Relaxed structures from a DFT study of the reaction AsH3(g) + H* → AsH2* + H2(g) (exchange with a surface group; the molecule's H atom bonds to the surface group's H atom, and the rest of the molecule stays on the surface) at a surface P atom on H-covered In0.5Ga0.5P(001)-2×2

They can include metastable forms and reference structures, such as a clean host or a free molecule. Learned potentials proposed many of the starting structures, and made any amorphous part.

A slab (AsGa12H19In12P32), relaxed in r2SCAN+rVV10 with the first 28 atoms held:
76
Lattice="11.3226 0 0 0 11.3226 0 0 0 27.5" pbc="T T F"
H 0.646 0.646 6
H 6.308 0.646 6
H 2.184 2.184 6
H 7.846 2.184 6
H 5.015 5.015 6
H 10.676 5.015 6
H 0.646 6.308 6
H 6.308 6.308 6
H 2.184 7.846 6
H 7.846 7.846 6
H 5.015 10.676 6
H 10.676 10.676 6
P 1.415 1.415 6.929
P 7.077 1.415 6.929
P 4.246 4.246 6.929
P 9.907 4.246 6.929
P 1.415 7.077 6.929
P 7.077 7.077 6.929
P 4.246 9.907 6.929
P 9.907 9.907 6.929
Ga 2.831 0 8.344
In 8.492 0 8.344
Ga 0 2.831 8.344
Ga 5.661 2.831 8.344
In 2.831 5.661 8.344
Ga 8.492 5.661 8.344
In 0 8.492 8.344
In 5.661 8.492 8.344
P 4.236 1.457 9.664
P 1.406 4.13 9.732
P 7.234 4.104 9.651
P 9.933 1.562 9.809
P 9.796 7.074 9.768
P 4.153 7.18 9.823
P 1.479 10.016 9.767
P 7.12 9.902 9.85
Ga 0.032 0.094 10.997
Ga 2.856 2.813 11.009
In 5.743 5.634 10.993
Ga 8.576 8.591 11.088
In 5.693 0.083 11.328
Ga 8.549 2.889 11.286
In 0.005 5.63 11.256
In 2.843 8.628 11.436
P 1.502 1.392 12.284
P 4.217 4.174 12.343
P 7.147 7.232 12.336
P 9.977 10.016 12.307
P 7.18 1.573 12.825
P 9.84 4.247 12.785
P 1.469 7.008 12.885
P 4.38 9.926 12.988
Ga 5.464 2.976 13.932
Ga 3.131 5.584 13.901
Ga 5.817 8.286 13.937
Ga 8.752 11.299 13.875
In 0.097 2.647 13.983
In 2.851 0.292 14.142
In 8.465 5.972 14.078
In 11.139 8.583 14.109
P 7.708 9.371 15.018
P 2.249 3.682 15.14
P 6.312 4.946 15.076
P 4.805 6.576 15.259
P 0.677 10.731 15.296
P 10.327 0.869 15.441
P 3.862 2.17 15.508
P 9.232 7.847 15.637
H 7.313 9.841 16.293
H 6.512 4.579 16.427
H 1.954 4.081 16.465
H 0.914 10.448 16.661
As 1.781 7.504 17.077
H 2.774 8.628 17.288
H 2.499 6.595 18.051
H 0.832 8.041 18.133

A slab (AsGa12H19In12P32), relaxed in r2SCAN+rVV10 with the first 28 atoms held:
76
Lattice="11.3226 0 0 0 11.3226 0 0 0 27.5" pbc="T T F"
H 0.646 0.646 6
H 6.308 0.646 6
H 2.184 2.184 6
H 7.846 2.184 6
H 5.015 5.015 6
H 10.676 5.015 6
H 0.646 6.308 6
H 6.308 6.308 6
H 2.184 7.846 6
H 7.846 7.846 6
H 5.015 10.676 6
H 10.676 10.676 6
P 1.415 1.415 6.929
P 7.077 1.415 6.929
P 4.246 4.246 6.929
P 9.907 4.246 6.929
P 1.415 7.077 6.929
P 7.077 7.077 6.929
P 4.246 9.907 6.929
P 9.907 9.907 6.929
Ga 2.831 0 8.344
In 8.492 0 8.344
Ga 0 2.831 8.344
Ga 5.661 2.831 8.344
In 2.831 5.661 8.344
Ga 8.492 5.661 8.344
In 0 8.492 8.344
In 5.661 8.492 8.344
P 7.234 4.104 9.65
P 4.237 1.457 9.664
P 1.405 4.132 9.733
P 9.933 1.564 9.807
P 9.798 7.073 9.769
P 4.153 7.181 9.824
P 7.118 9.902 9.849
P 1.479 10.015 9.768
Ga 0.034 0.098 10.993
Ga 2.856 2.813 11.008
In 5.747 5.637 10.993
Ga 8.57 8.586 11.086
In 5.696 0.086 11.329
Ga 8.55 2.892 11.285
In 0.001 5.626 11.262
In 2.844 8.628 11.44
P 1.503 1.393 12.283
P 4.221 4.174 12.339
P 7.155 7.222 12.344
P 9.963 10.028 12.294
P 7.182 1.578 12.827
P 9.838 4.243 12.791
P 1.468 7.007 12.892
P 4.385 9.927 12.984
Ga 5.468 2.984 13.934
Ga 3.137 5.579 13.898
Ga 5.817 8.283 13.933
Ga 8.751 11.304 13.88
In 0.099 2.641 13.988
In 2.861 0.294 14.137
In 8.464 5.959 14.103
In 11.12 8.594 14.073
P 7.705 9.378 15.013
P 2.253 3.679 15.139
P 6.295 4.959 15.088
P 4.789 6.59 15.263
P 0.697 10.705 15.281
P 10.35 0.846 15.446
P 3.868 2.172 15.506
P 9.233 7.859 15.63
H 10.341 4.491 16.118
H 7.31 9.847 16.29
H 6.484 4.589 16.439
H 1.96 4.083 16.463
H 0.93 10.382 16.638
H 8.726 3.319 16.991
As 9.945 4.048 17.523
H 9.156 5.332 17.727

A slab (AsGa12H19In12P32), relaxed in r2SCAN+rVV10 with the first 28 atoms held:
76
Lattice="11.3226 0 0 0 11.3226 0 0 0 27.5" pbc="T T F"
H 0.646 0.646 6
H 6.308 0.646 6
H 2.184 2.184 6
H 7.846 2.184 6
H 5.015 5.015 6
H 10.676 5.015 6
H 0.646 6.308 6
H 6.308 6.308 6
H 2.184 7.846 6
H 7.846 7.846 6
H 5.015 10.676 6
H 10.676 10.676 6
P 1.415 1.415 6.929
P 7.077 1.415 6.929
P 4.246 4.246 6.929
P 9.907 4.246 6.929
P 1.415 7.077 6.929
P 7.077 7.077 6.929
P 4.246 9.907 6.929
P 9.907 9.907 6.929
Ga 2.831 0 8.344
In 8.492 0 8.344
Ga 0 2.831 8.344
Ga 5.661 2.831 8.344
In 2.831 5.661 8.344
Ga 8.492 5.661 8.344
In 0 8.492 8.344
In 5.661 8.492 8.344
P 4.236 1.457 9.664
P 1.404 4.133 9.734
P 7.236 4.104 9.65
P 9.934 1.563 9.808
P 9.797 7.074 9.769
P 4.153 7.18 9.825
P 7.117 9.904 9.848
P 1.479 10.016 9.767
Ga 0.034 0.099 10.996
Ga 2.855 2.811 11.007
In 5.745 5.635 10.991
Ga 8.572 8.591 11.082
In 5.695 0.088 11.332
Ga 8.55 2.889 11.288
In 0.003 5.629 11.265
In 2.846 8.632 11.439
P 1.503 1.392 12.287
P 4.221 4.171 12.337
P 7.15 7.231 12.335
P 9.963 10.028 12.297
P 7.182 1.576 12.831
P 9.839 4.242 12.792
P 1.471 7.012 12.892
P 4.382 9.93 12.988
Ga 5.463 2.983 13.937
Ga 3.134 5.577 13.89
Ga 5.821 8.289 13.931
Ga 8.753 11.302 13.888
In 0.095 2.637 13.991
In 2.859 0.297 14.147
In 8.462 5.97 14.08
In 11.123 8.598 14.079
P 7.711 9.369 15.021
P 2.247 3.685 15.138
P 6.302 4.958 15.08
P 4.796 6.587 15.247
P 0.693 10.711 15.291
P 10.343 0.852 15.455
P 3.863 2.179 15.514
P 9.241 7.846 15.63
H 7.31 9.833 16.297
H 6.497 4.596 16.434
H 1.955 4.1 16.459
H 0.931 10.379 16.645
H 3.235 5.502 18.236
H 5.223 6.212 18.739
As 3.819 6.774 18.818
H 3.642 6.258 20.238

A slab (AsGa12H17In12P32), relaxed in r2SCAN+rVV10 with the first 28 atoms held:
74
Lattice="11.3226 0 0 0 11.3226 0 0 0 27.5" pbc="T T F"
H 0.646 0.646 6
H 6.308 0.646 6
H 2.184 2.184 6
H 7.846 2.184 6
H 5.015 5.015 6
H 10.676 5.015 6
H 0.646 6.308 6
H 6.308 6.308 6
H 2.184 7.846 6
H 7.846 7.846 6
H 5.015 10.676 6
H 10.676 10.676 6
P 1.415 1.415 6.929
P 7.077 1.415 6.929
P 4.246 4.246 6.929
P 9.907 4.246 6.929
P 1.415 7.077 6.929
P 7.077 7.077 6.929
P 4.246 9.907 6.929
P 9.907 9.907 6.929
Ga 2.831 0 8.344
In 8.492 0 8.344
Ga 0 2.831 8.344
Ga 5.661 2.831 8.344
In 2.831 5.661 8.344
Ga 8.492 5.661 8.344
In 0 8.492 8.344
In 5.661 8.492 8.344
P 4.233 1.462 9.66
P 1.403 4.132 9.738
P 7.232 4.105 9.657
P 9.931 1.566 9.804
P 9.796 7.074 9.762
P 4.155 7.176 9.824
P 7.115 9.906 9.849
P 1.482 10.013 9.769
Ga 0.03 0.099 10.974
Ga 2.875 2.831 11.014
In 5.74 5.632 11.017
Ga 8.552 8.569 11.079
In 5.686 0.095 11.324
Ga 8.557 2.886 11.291
In 11.317 5.636 11.26
In 2.847 8.622 11.44
P 1.514 1.382 12.271
P 9.975 10.004 12.276
P 4.238 4.16 12.372
P 7.154 7.219 12.351
P 7.159 1.596 12.827
P 9.798 4.287 12.795
P 1.486 6.988 12.893
P 4.392 9.92 12.979
Ga 8.608 11.213 13.763
In 0.22 2.828 13.879
Ga 3.209 5.615 13.924
Ga 5.781 8.237 13.942
Ga 5.548 3.133 14.048
In 11.07 8.5 14.045
In 2.922 0.329 14.118
In 8.265 5.864 14.182
P 7.686 9.346 15.013
P 10.434 0.809 15.105
P 2.297 3.708 15.167
P 0.751 10.624 15.235
P 4.84 6.56 15.327
P 3.873 2.175 15.529
P 6.338 4.864 15.474
P 9.208 7.829 15.617
H 7.319 9.879 16.274
H 1.915 4.075 16.479
H 0.823 10.459 16.64
H 8.688 2.108 16.862
As 9.732 1.093 17.306
H 10.74 2.195 17.6
